Relaxed crystal structures

Ca2CrWO6 (P21/c), relaxed in r2SCAN:
{"group": "P2_1/n", "cell": {"a": 5.374, "b": 5.476, "c": 7.655, "beta": 89.82}, "sites": [["Ca", "4e", 0.9908, 0.0453, 0.2486], ["Cr", "2c", 0.5, 0, 0.5], ["W", "2b", 0.5, 0, 0], ["O", "4e", 0.0768, 0.4815, 0.2512], ["O", "4e", 0.7047, 0.2895, 0.0409], ["O", "4e", 0.2079, 0.2066, 0.961]]}

La2CrVO6 (P21/c), relaxed in r2SCAN:
{"group": "P2_1/n", "cell": {"a": 5.544, "b": 5.541, "c": 7.746, "beta": 90.04}, "sites": [["La", "4e", 0.9944, 0.0283, 0.2509], ["Cr", "2c", 0.5, 0, 0.5], ["V", "2b", 0.5, 0, 0], ["O", "4e", 0.0675, 0.4902, 0.2505], ["O", "4e", 0.7238, 0.2856, 0.0385], ["O", "4e", 0.2196, 0.2183, 0.9651]]}

Ce2CrMoO6 (P21/c), relaxed in r2SCAN:
{"group": "P2_1/n", "cell": {"a": 5.515, "b": 5.671, "c": 7.879, "beta": 89.84}, "sites": [["Ce", "4e", 0.9902, 0.0458, 0.2502], ["Cr", "2c", 0.5, 0, 0.5], ["Mo", "2b", 0.5, 0, 0], ["O", "4e", 0.0871, 0.4759, 0.2429], ["O", "4e", 0.709, 0.3015, 0.0447], ["O", "4e", 0.1953, 0.2113, 0.954]]}

La2CrOsO6 (P21/c), relaxed in r2SCAN:
{"group": "P2_1/n", "cell": {"a": 5.42, "b": 5.797, "c": 7.82, "beta": 89.71}, "sites": [["La", "4e", 0.9849, 0.0504, 0.2461], ["Cr", "2c", 0.5, 0, 0.5], ["Os", "2b", 0.5, 0, 0], ["O", "4e", 0.0781, 0.4784, 0.2455], ["O", "4e", 0.6998, 0.3021, 0.037], ["O", "4e", 0.1981, 0.2176, 0.9539]]}

Sc2CrWO6 (R32), relaxed in r2SCAN:
{"group": "R32", "cell": {"a": 5.222, "c": 28.336}, "sites": [["W", "6c", 0, 0, 0.0465], ["Sc", "6c", 0, 0, 0.1968], ["Sc", "6c", 0, 0, 0.2983], ["Cr", "6c", 0, 0, 0.4517], ["O", "9d", 0.6819, 0, 0], ["O", "18f", 0.3157, -0.0016, 0.2485], ["O", "9e", 0.7082, 0, 0.5]]}

CrPu2VO6 (P21/c), relaxed in r2SCAN:
{"group": "P2_1/n", "cell": {"a": 5.436, "b": 5.527, "c": 7.682, "beta": 89.5}, "sites": [["Pu", "4e", 0.9953, 0.0423, 0.2487], ["Cr", "2c", 0.5, 0, 0.5], ["V", "2b", 0.5, 0, 0], ["O", "4e", 0.0768, 0.4807, 0.249], ["O", "4e", 0.6977, 0.303, 0.0378], ["O", "4e", 0.1929, 0.2, 0.9613]]}

CrPu2VO6 (P21/c), relaxed in PBE+U:
{"group": "P2_1/n", "cell": {"a": 5.435, "b": 5.634, "c": 7.734, "beta": 89.97}, "sites": [["Pu", "4e", 0.9904, 0.0545, 0.2502], ["Cr", "2c", 0.5, 0, 0.5], ["V", "2b", 0.5, 0, 0], ["O", "4e", 0.0942, 0.47, 0.2473], ["O", "4e", 0.6941, 0.3079, 0.0458], ["O", "4e", 0.1885, 0.1974, 0.9534]]}

NpO2 (Fm-3m), relaxed in r2SCAN:
{"group": "Fm-3m", "cell": {"a": 5.429}, "sites": [["Np", "4a", 0, 0, 0], ["O", "8c", 0.25, 0.25, 0.25]]}

CrNp2VO6 (P21/c), relaxed in r2SCAN:
{"group": "P2_1/n", "cell": {"a": 5.382, "b": 5.619, "c": 7.717, "beta": 90.1}, "sites": [["Np", "4e", 0.9871, 0.0583, 0.2513], ["Cr", "2c", 0.5, 0, 0.5], ["V", "2b", 0.5, 0, 0], ["O", "4e", 0.0854, 0.4794, 0.2476], ["O", "4e", 0.6982, 0.305, 0.0436], ["O", "4e", 0.1921, 0.2016, 0.9555]]}

La2MnCrO6 (P21/c), relaxed in r2SCAN:
{"group": "P2_1/n", "cell": {"a": 5.597, "b": 5.611, "c": 7.595, "beta": 89.34}, "sites": [["La", "4e", 0.9929, 0.031, 0.2494], ["Cr", "2c", 0.5, 0, 0.5], ["Mn", "2b", 0.5, 0, 0], ["O", "4e", 0.0701, 0.4875, 0.2564], ["O", "4e", 0.7241, 0.2865, 0.0387], ["O", "4e", 0.2136, 0.2223, 0.962]]}
